Relaxed structures from a DFT study of O on C's site at the coherent twin boundary on (111) in SiC (F-43m)

They can include metastable forms and reference structures, such as a clean host or a free molecule. Learned potentials proposed many of the starting structures, and made any amorphous part.

A guest at one site (C167OSi168), relaxed in r2SCAN:
336
Lattice="9.2414 -5.3355 0 0 10.671 0 0 0 35.2273" pbc="T T T"
C 7.692 -2.684 1.875
C 3.072 -0.013 1.879
C 6.152 -0.014 1.878
C 9.233 -0.019 1.87
C 1.532 2.653 1.878
C 4.609 2.653 1.883
C 7.691 2.652 1.875
C 3.072 5.323 1.878
C 6.15 5.321 1.875
C 9.233 5.321 1.876
C 1.531 7.989 1.877
C 4.611 7.991 1.877
Si 9.233 -3.572 2.503
Si 4.612 -0.902 2.507
Si 7.692 -0.906 2.501
Si 3.068 1.762 2.512
Si 6.15 1.764 2.508
Si 9.232 1.756 2.494
Si 1.532 4.431 2.503
Si 4.611 4.433 2.507
Si 7.69 4.431 2.498
Si 3.072 7.101 2.506
Si 6.15 7.1 2.501
Si 1.532 9.769 2.503
C 9.23 -3.573 4.392
C 4.611 -0.903 4.395
C 7.691 -0.91 4.388
C 9.229 1.745 4.374
C 3.061 1.758 4.408
C 6.146 1.762 4.397
C 1.533 4.428 4.389
C 4.61 4.431 4.395
C 7.69 4.427 4.384
C 3.071 7.1 4.396
C 6.147 7.098 4.388
C 1.529 9.765 4.392
Si 6.151 -1.795 5.019
Si 9.234 -1.793 5.018
Si 1.517 0.869 5.033
Si 4.605 0.872 5.033
Si 7.687 0.865 5.014
Si 3.07 3.541 5.026
Si 6.149 3.542 5.022
Si 9.23 3.517 4.982
Si 1.532 6.204 5.015
Si 4.611 6.209 5.024
Si 7.686 6.211 5.004
Si 3.073 8.88 5.023
C 6.152 -1.798 6.904
C 9.236 -1.79 6.903
C 4.596 0.874 6.921
C 7.682 0.859 6.899
C 3.07 3.54 6.909
C 6.152 3.546 6.91
C 9.229 3.491 6.851
C 1.534 6.203 6.903
C 4.616 6.211 6.911
C 7.687 6.211 6.893
C 3.072 8.886 6.911
C 1.489 0.858 6.954
Si 9.177 5.244 7.423
Si 7.701 -2.675 7.533
Si 6.14 -0.021 7.546
Si 9.23 -0.013 7.541
Si 7.677 2.627 7.526
Si 4.61 2.658 7.549
Si 3.079 5.324 7.546
Si 1.539 7.98 7.515
Si 4.613 7.993 7.545
Si 3.048 -0.008 7.574
Si 1.528 2.666 7.563
Si 6.156 5.326 7.561
O 8.834 4.888 9.074
C 4.61 -2.653 9.435
C 7.722 -2.657 9.416
C 6.131 -0.018 9.436
C 9.236 0.013 9.433
C 7.657 2.596 9.423
C 4.62 2.679 9.438
C 1.576 2.766 9.438
C 3.106 5.368 9.436
C 1.526 8.015 9.408
C 3.009 0.032 9.463
C 6.215 5.361 9.455
Si 9.188 3.438 10.006
Si 7.85 -4.412 10.084
Si 3.061 -1.751 10.063
Si 6.158 -1.789 10.058
Si 4.586 0.899 10.072
Si 7.671 0.853 10.063
Si 0.012 3.577 10.059
Si 3.104 3.596 10.07
Si 6.162 3.566 10.061
Si 1.547 6.229 10.055
Si 4.653 6.244 10.065
Si 1.481 1.046 10.189
C 3.083 -1.764 11.946
C 6.173 -1.772 11.945
C 7.708 0.896 11.947
C 0.011 3.566 11.949
C 6.172 3.567 11.949
C 1.551 6.242 11.94
C 0.004 8.937 11.882
C 7.729 -4.441 11.962
C 1.596 0.938 12.048
C 4.634 0.904 11.956
C 3.101 3.582 11.958
C 4.637 6.242 11.951
Si 6.18 -3.549 12.574
Si 1.556 -0.854 12.572
Si 4.631 -0.877 12.575
Si 7.713 -0.882 12.58
Si 0.024 1.792 12.603
Si 3.117 1.809 12.615
Si 6.172 1.79 12.578
Si 1.553 4.461 12.577
Si 4.637 4.466 12.583
Si 7.707 4.463 12.573
Si 0.009 7.133 12.553
Si 3.093 7.13 12.574
C 0.013 7.139 14.445
C 6.178 -3.539 14.465
C 1.549 -0.874 14.461
C 4.631 -0.875 14.462
C 7.712 -0.874 14.466
C 0.012 1.802 14.485
C 3.11 1.809 14.496
C 6.175 1.795 14.467
C 1.553 4.465 14.464
C 4.639 4.465 14.469
C 7.719 4.461 14.46
C 3.093 7.13 14.462
Si 4.634 -2.652 15.09
Si 7.713 -2.649 15.101
Si 0.013 0.018 15.094
Si 3.093 0.02 15.092
Si 6.172 0.016 15.092
Si 1.558 2.688 15.103
Si 4.643 2.69 15.109
Si 7.715 2.685 15.089
Si 0.012 5.355 15.084
Si 3.095 5.352 15.092
Si 6.178 5.354 15.092
Si 1.553 8.021 15.088
C 4.632 -2.654 16.979
C 7.711 -2.651 16.986
C 0.012 0.015 16.982
C 3.091 0.014 16.981
C 6.171 0.014 16.98
C 1.553 2.685 16.988
C 4.639 2.686 16.992
C 7.715 2.682 16.978
C 3.093 5.35 16.98
C 0.011 5.353 16.974
C 6.176 5.35 16.98
C 1.551 8.017 16.976
Si 7.714 -4.431 17.61
Si 3.091 -1.765 17.606
Si 6.17 -1.764 17.609
Si 1.552 0.904 17.609
Si 4.632 0.904 17.609
Si 7.712 0.904 17.605
Si 0.011 3.574 17.608
Si 3.094 3.572 17.612
Si 6.177 3.573 17.612
Si 1.552 6.239 17.605
Si 4.633 6.239 17.607
Si 0.012 8.907 17.607
C 7.711 -4.434 19.497
C 3.089 -1.768 19.494
C 6.169 -1.767 19.496
C 1.55 0.901 19.496
C 4.63 0.9 19.497
C 7.71 0.901 19.494
C 0.009 3.571 19.496
C 3.091 3.57 19.498
C 6.173 3.57 19.498
C 1.55 6.236 19.494
C 4.631 6.236 19.495
C 0.01 8.904 19.495
Si 6.17 -3.546 20.123
Si 1.55 -0.878 20.122
Si 4.629 -0.878 20.123
Si 7.709 -0.878 20.122
Si 0.009 1.791 20.122
Si 3.09 1.79 20.123
Si 6.17 1.79 20.123
Si 1.55 4.458 20.123
Si 4.631 4.458 20.124
Si 7.712 4.458 20.124
Si 0.009 7.125 20.121
Si 3.09 7.125 20.121
C 6.168 -3.549 22.01
C 1.547 -0.881 22.01
C 4.627 -0.881 22.011
C 7.708 -0.881 22.01
C 0.007 1.787 22.01
C 3.088 1.787 22.011
C 6.168 1.786 22.01
C 1.547 4.455 22.011
C 4.628 4.455 22.011
C 7.709 4.455 22.011
C 0.007 7.122 22.009
C 3.087 7.122 22.009
Si 4.627 -2.66 22.637
Si 7.708 -2.66 22.637
Si 0.007 0.008 22.637
Si 3.087 0.007 22.637
Si 6.167 0.007 22.637
Si 1.547 2.676 22.637
Si 4.628 2.675 22.637
Si 7.708 2.675 22.637
Si 0.006 5.343 22.637
Si 3.087 5.343 22.637
Si 6.168 5.343 22.637
Si 1.547 8.011 22.636
C 4.625 -2.663 24.524
C 7.706 -2.663 24.524
C 0.005 0.005 24.524
C 3.085 0.004 24.524
C 6.165 0.004 24.524
C 1.545 2.672 24.524
C 4.625 2.672 24.524
C 7.706 2.672 24.524
C 0.004 5.34 24.524
C 3.085 5.34 24.524
C 6.166 5.34 24.524
C 1.545 8.008 24.523
Si 7.705 -4.442 25.155
Si 3.084 -1.775 25.155
Si 6.165 -1.775 25.155
Si 1.544 0.893 25.156
Si 4.625 0.893 25.155
Si 7.705 0.893 25.155
Si 0.004 3.561 25.155
Si 3.085 3.561 25.155
Si 6.165 3.561 25.155
Si 1.544 6.229 25.155
Si 4.625 6.229 25.155
Si 0.004 8.896 25.155
C 7.703 -4.446 27.048
C 3.082 -1.778 27.048
C 6.162 -1.778 27.048
C 1.542 0.89 27.048
C 4.622 0.89 27.048
C 7.703 0.89 27.048
C 0.002 3.557 27.048
C 3.082 3.557 27.048
C 6.163 3.557 27.048
C 1.542 6.225 27.048
C 4.622 6.225 27.048
C 0.002 8.893 27.048
Si 4.622 -2.668 27.673
Si 7.702 -2.668 27.673
Si 0.001 0 27.673
Si 3.082 0 27.673
Si 6.162 0 27.673
Si 1.541 2.668 27.673
Si 4.622 2.668 27.673
Si 7.702 2.668 27.673
Si 0.001 5.335 27.673
Si 3.082 5.335 27.673
Si 6.162 5.335 27.673
Si 1.541 8.003 27.673
C 7.7 -2.671 29.56
C 3.079 -0.003 29.56
C 6.16 -0.003 29.56
C 9.24 -0.003 29.56
C 1.539 2.664 29.56
C 4.619 2.664 29.56
C 7.7 2.664 29.56
C 3.079 5.332 29.56
C 6.16 5.332 29.56
C 9.24 5.332 29.56
C 1.539 8 29.56
C 4.62 8 29.56
Si 9.24 -3.561 30.187
Si 4.619 -0.893 30.188
Si 7.7 -0.893 30.187
Si 3.079 1.775 30.188
Si 6.159 1.774 30.188
Si 9.24 1.774 30.187
Si 1.539 4.442 30.187
Si 4.619 4.442 30.188
Si 7.699 4.442 30.188
Si 3.079 7.11 30.187
Si 6.159 7.11 30.187
Si 1.539 9.778 30.188
C 9.238 -3.565 32.074
C 4.617 -0.896 32.075
C 7.697 -0.897 32.075
C 3.077 1.772 32.076
C 6.157 1.771 32.075
C 9.238 1.771 32.075
C 1.537 4.439 32.075
C 4.617 4.439 32.075
C 7.697 4.439 32.075
C 3.077 7.107 32.075
C 6.157 7.107 32.075
C 1.536 9.775 32.075
Si 6.157 -1.786 32.702
Si 9.237 -1.787 32.701
Si 1.536 0.881 32.702
Si 4.616 0.882 32.703
Si 7.697 0.881 32.701
Si 3.076 3.549 32.703
Si 6.156 3.549 32.702
Si 9.237 3.549 32.702
Si 1.536 6.217 32.702
Si 4.616 6.218 32.702
Si 7.697 6.217 32.702
Si 3.076 8.885 32.702
C 6.155 -1.789 34.59
C 9.235 -1.791 34.588
C 1.534 0.878 34.59
C 4.614 0.879 34.591
C 7.695 0.878 34.588
C 3.074 3.547 34.591
C 6.153 3.546 34.591
C 9.235 3.546 34.59
C 1.534 6.214 34.589
C 4.614 6.215 34.589
C 7.694 6.213 34.589
C 3.074 8.883 34.59
Si 7.695 -2.68 35.215
Si 3.074 -0.011 35.218
Si 6.154 -0.011 35.217
Si 9.235 -0.014 35.213
Si 1.534 2.656 35.217
Si 4.612 2.656 35.22
Si 7.693 2.655 35.216
Si 3.074 5.325 35.217
Si 6.153 5.324 35.216
Si 9.235 5.324 35.216
Si 1.534 7.992 35.216
Si 4.614 7.993 35.217

A guest at one site (C167OSi168, net moment 0.3 μB), relaxed in r2SCAN:
336
Lattice="9.2414 -5.3355 0 0 10.671 0 0 0 35.2273" pbc="T T T"
C 4.618 -2.666 1.872
C 7.698 -2.667 1.869
C 0.001 0 1.875
C 3.084 0.003 1.869
C 6.162 0 1.877
C 1.545 2.669 1.869
C 4.625 2.67 1.873
C 7.703 2.663 1.869
C 0.001 5.332 1.872
C 3.081 5.336 1.877
C 6.158 5.339 1.869
C 1.54 7.999 1.869
Si 6.159 -3.556 2.497
Si 1.55 -0.895 2.491
Si 4.619 -0.889 2.503
Si 7.703 -0.892 2.503
Si 0.001 1.789 2.491
Si 3.084 1.78 2.497
Si 6.163 1.781 2.503
Si 1.539 4.444 2.503
Si 4.624 4.446 2.503
Si 7.693 4.441 2.491
Si 0.001 7.111 2.497
Si 3.08 7.116 2.503
C 6.164 -3.558 4.384
C 1.566 -0.903 4.367
C 4.626 -0.89 4.396
C 7.7 -0.885 4.396
C 0.001 1.807 4.367
C 3.078 1.777 4.384
C 6.159 1.775 4.396
C 4.617 4.445 4.396
C 7.678 4.432 4.367
C 1.543 4.451 4.396
C 0.001 7.117 4.384
C 3.084 7.11 4.396
Si 7.734 -4.464 5
Si 3.087 -1.782 5.001
Si 6.166 -1.782 5.011
Si 1.509 0.871 5
Si 4.616 0.888 5.011
Si 7.704 0.895 5.011
Si 0.001 3.563 5.001
Si 3.078 3.553 5.011
Si 6.156 3.554 5.001
Si 1.54 6.23 5.011
Si 4.627 6.223 5.011
Si 0.001 8.929 5
C 7.646 -4.414 6.907
C 3.079 -1.777 6.912
C 6.162 -1.777 6.915
Si 0.001 0 6.895
C 1.597 0.922 6.908
C 4.623 0.889 6.914
C 7.701 0.888 6.914
C 0.001 3.554 6.912
C 3.082 3.559 6.914
C 6.165 3.559 6.912
C 1.543 6.224 6.915
C 4.62 6.224 6.914
C 0.001 8.828 6.907
Si 4.624 -2.669 7.531
Si 7.698 -2.668 7.532
Si 3.083 0.004 7.532
Si 6.162 0 7.524
Si 1.545 2.667 7.532
Si 4.62 2.667 7.531
Si 7.705 2.665 7.531
Si 0.001 5.338 7.531
Si 3.081 5.336 7.524
Si 6.161 5.34 7.531
Si 1.539 8 7.532
C 4.623 -2.668 9.439
C 7.727 -2.693 9.443
C 3.047 -0.008 9.442
C 6.162 0 9.435
C 1.517 2.642 9.442
C 4.621 2.667 9.439
C 7.713 2.702 9.442
C 0.001 5.337 9.439
C 3.082 5.336 9.435
C 6.197 5.328 9.442
C 1.532 8.038 9.443
O 0.002 0.001 9.734
Si 7.668 -4.426 10.11
Si 3.088 -1.782 10.074
Si 6.164 -1.783 10.064
Si 1.576 0.91 10.11
Si 4.617 0.891 10.064
Si 7.706 0.893 10.065
Si 0.002 3.565 10.074
Si 3.081 3.553 10.065
Si 6.156 3.554 10.074
Si 1.538 6.229 10.064
Si 4.627 6.226 10.064
Si 0.001 8.853 10.11
C 7.705 -4.447 11.965
C 3.084 -1.78 11.96
C 6.164 -1.779 11.953
C 1.539 0.888 11.966
C 4.62 0.888 11.953
C 7.702 0.892 11.953
C 0.001 3.56 11.96
C 3.08 3.557 11.953
C 6.16 3.556 11.96
C 1.542 6.227 11.953
C 4.624 6.224 11.953
C 0.001 8.896 11.965
Si 6.155 -3.552 12.592
Si 1.55 -0.894 12.598
Si 4.625 -0.889 12.587
Si 7.701 -0.887 12.587
Si 0.001 1.789 12.598
Si 3.09 1.783 12.592
Si 6.161 1.777 12.587
Si 1.543 4.449 12.587
Si 4.619 4.446 12.587
Si 7.694 4.442 12.598
Si 0.002 7.105 12.592
Si 3.083 7.112 12.587
C 6.162 -3.557 14.472
C 1.542 -0.889 14.475
C 4.623 -0.889 14.471
C 7.702 -0.888 14.471
C 0.001 1.779 14.475
C 3.081 1.779 14.472
C 6.162 1.778 14.471
C 1.542 4.447 14.471
C 4.621 4.446 14.471
C 7.702 4.446 14.475
C 0.001 7.114 14.472
C 3.082 7.113 14.471
Si 4.621 -2.667 15.103
Si 7.702 -2.665 15.104
Si 0.001 0 15.105
Si 3.084 0 15.104
Si 6.162 0 15.103
Si 1.542 2.67 15.104
Si 4.623 2.669 15.103
Si 7.701 2.666 15.104
Si 0.001 5.334 15.103
Si 3.082 5.336 15.103
Si 6.16 5.335 15.104
Si 1.543 8.002 15.104
C 4.622 -2.668 16.985
C 7.702 -2.667 16.985
C 0.001 0 16.986
C 3.082 0 16.985
C 6.162 0 16.985
C 1.541 2.668 16.985
C 4.622 2.668 16.985
C 7.702 2.667 16.985
C 0.001 5.336 16.985
C 3.081 5.336 16.985
C 6.162 5.336 16.985
C 1.541 8.003 16.985
Si 7.701 -4.446 17.616
Si 3.082 -1.779 17.616
Si 6.161 -1.778 17.617
Si 1.542 0.89 17.616
Si 4.622 0.889 17.617
Si 7.702 0.889 17.616
Si 0.001 3.557 17.616
Si 3.081 3.557 17.617
Si 6.162 3.557 17.616
Si 1.541 6.224 17.617
Si 4.621 6.225 17.616
Si 0.001 8.892 17.616
C 7.702 -4.446 19.498
C 3.081 -1.779 19.498
C 6.162 -1.779 19.499
C 1.541 0.889 19.498
C 4.621 0.889 19.499
C 7.702 0.889 19.499
C 0.001 3.557 19.498
C 3.081 3.557 19.499
C 6.162 3.557 19.498
C 1.541 6.225 19.499
C 4.621 6.225 19.499
C 0.001 8.892 19.498
Si 6.161 -3.557 20.129
Si 1.541 -0.889 20.129
Si 4.621 -0.889 20.129
Si 7.702 -0.889 20.129
Si 0.001 1.778 20.129
Si 3.081 1.778 20.129
Si 6.161 1.778 20.129
Si 1.541 4.446 20.129
Si 4.621 4.446 20.129
Si 7.702 4.446 20.129
Si 0.001 7.114 20.129
Si 3.081 7.114 20.129
C 6.161 -3.557 22.012
C 1.541 -0.889 22.012
C 4.621 -0.889 22.012
C 7.702 -0.889 22.012
C 0 1.778 22.012
C 3.081 1.778 22.012
C 6.161 1.778 22.012
C 1.541 4.446 22.012
C 4.621 4.446 22.012
C 7.702 4.446 22.012
C 0 7.114 22.012
C 3.081 7.114 22.012
Si 4.621 -2.668 22.642
Si 7.702 -2.668 22.642
Si 0 0 22.642
Si 3.081 0 22.642
Si 6.161 0 22.642
Si 1.541 2.668 22.642
Si 4.621 2.668 22.642
Si 7.702 2.668 22.642
Si 0 5.335 22.642
Si 3.081 5.335 22.642
Si 6.161 5.335 22.642
Si 1.541 8.003 22.642
C 4.621 -2.668 24.524
C 7.702 -2.668 24.524
C 0 0 24.524
C 3.081 0 24.524
C 6.161 0 24.524
C 1.541 2.668 24.524
C 4.621 2.667 24.524
C 7.702 2.667 24.524
C 0 5.335 24.524
C 3.081 5.335 24.524
C 6.161 5.335 24.524
C 1.541 8.003 24.524
Si 7.702 -4.447 25.159
Si 3.081 -1.779 25.159
Si 6.161 -1.779 25.159
Si 1.541 0.889 25.159
Si 4.621 0.889 25.159
Si 7.702 0.889 25.159
Si 0 3.557 25.159
Si 3.081 3.557 25.159
Si 6.161 3.557 25.159
Si 1.541 6.224 25.159
Si 4.621 6.225 25.159
Si 0 8.892 25.159
C 7.702 -4.447 27.047
C 3.081 -1.779 27.047
C 6.161 -1.779 27.047
C 1.541 0.889 27.047
C 4.621 0.889 27.047
C 7.702 0.889 27.047
C 0 3.557 27.047
C 3.081 3.557 27.047
C 6.161 3.557 27.047
C 1.541 6.224 27.047
C 4.621 6.225 27.047
C 0 8.892 27.047
Si 4.621 -2.668 27.676
Si 7.702 -2.668 27.676
Si 0 0 27.676
Si 3.081 0 27.676
Si 6.161 0 27.676
Si 1.541 2.667 27.676
Si 4.621 2.668 27.676
Si 7.702 2.667 27.676
Si 0 5.335 27.676
Si 3.081 5.335 27.676
Si 6.161 5.335 27.676
Si 1.541 8.003 27.676
C 4.621 -2.668 29.558
C 7.701 -2.668 29.558
C 0 0 29.558
C 3.081 0 29.558
C 6.161 0 29.558
C 1.541 2.667 29.558
C 4.621 2.668 29.558
C 7.702 2.667 29.558
C 0 5.335 29.558
C 3.081 5.335 29.558
C 6.161 5.335 29.558
C 1.54 8.003 29.558
Si 6.161 -3.557 30.189
Si 1.541 -0.889 30.189
Si 4.621 -0.889 30.189
Si 7.702 -0.89 30.189
Si 0 1.778 30.189
Si 3.081 1.778 30.189
Si 6.162 1.778 30.189
Si 1.541 4.446 30.189
Si 4.621 4.446 30.189
Si 7.702 4.446 30.189
Si 0 7.114 30.189
Si 3.081 7.114 30.189
C 6.161 -3.557 32.072
C 1.541 -0.889 32.072
C 4.621 -0.889 32.072
C 7.702 -0.89 32.072
C 0 1.778 32.072
C 3.081 1.778 32.072
C 6.162 1.778 32.072
C 1.541 4.446 32.072
C 4.622 4.446 32.072
C 7.702 4.446 32.072
C 0 7.114 32.072
C 3.08 7.114 32.072
Si 7.702 -4.447 32.702
Si 3.081 -1.778 32.702
Si 6.161 -1.778 32.702
Si 1.54 0.889 32.702
Si 4.622 0.889 32.702
Si 7.701 0.888 32.702
Si 0 3.556 32.702
Si 3.082 3.558 32.702
Si 6.162 3.557 32.702
Si 1.541 6.224 32.702
Si 4.62 6.225 32.702
Si 0.001 8.893 32.702
C 7.702 -4.446 34.585
C 3.08 -1.778 34.585
C 6.16 -1.778 34.585
C 1.541 0.889 34.585
C 4.623 0.89 34.585
C 7.702 0.887 34.585
C 0.001 3.556 34.585
C 3.083 3.558 34.585
C 6.163 3.558 34.585
C 1.541 6.223 34.585
C 4.62 6.225 34.585
C 0.001 8.892 34.585
Si 4.62 -2.667 35.215
Si 7.699 -2.668 35.213
Si 0.001 0 35.215
Si 3.082 0.002 35.213
Si 6.161 0 35.216
Si 1.543 2.667 35.213
Si 4.623 2.668 35.215
Si 7.703 2.665 35.213
Si 0.001 5.334 35.215
Si 3.081 5.335 35.216
Si 6.16 5.338 35.213
Si 1.539 8.001 35.213
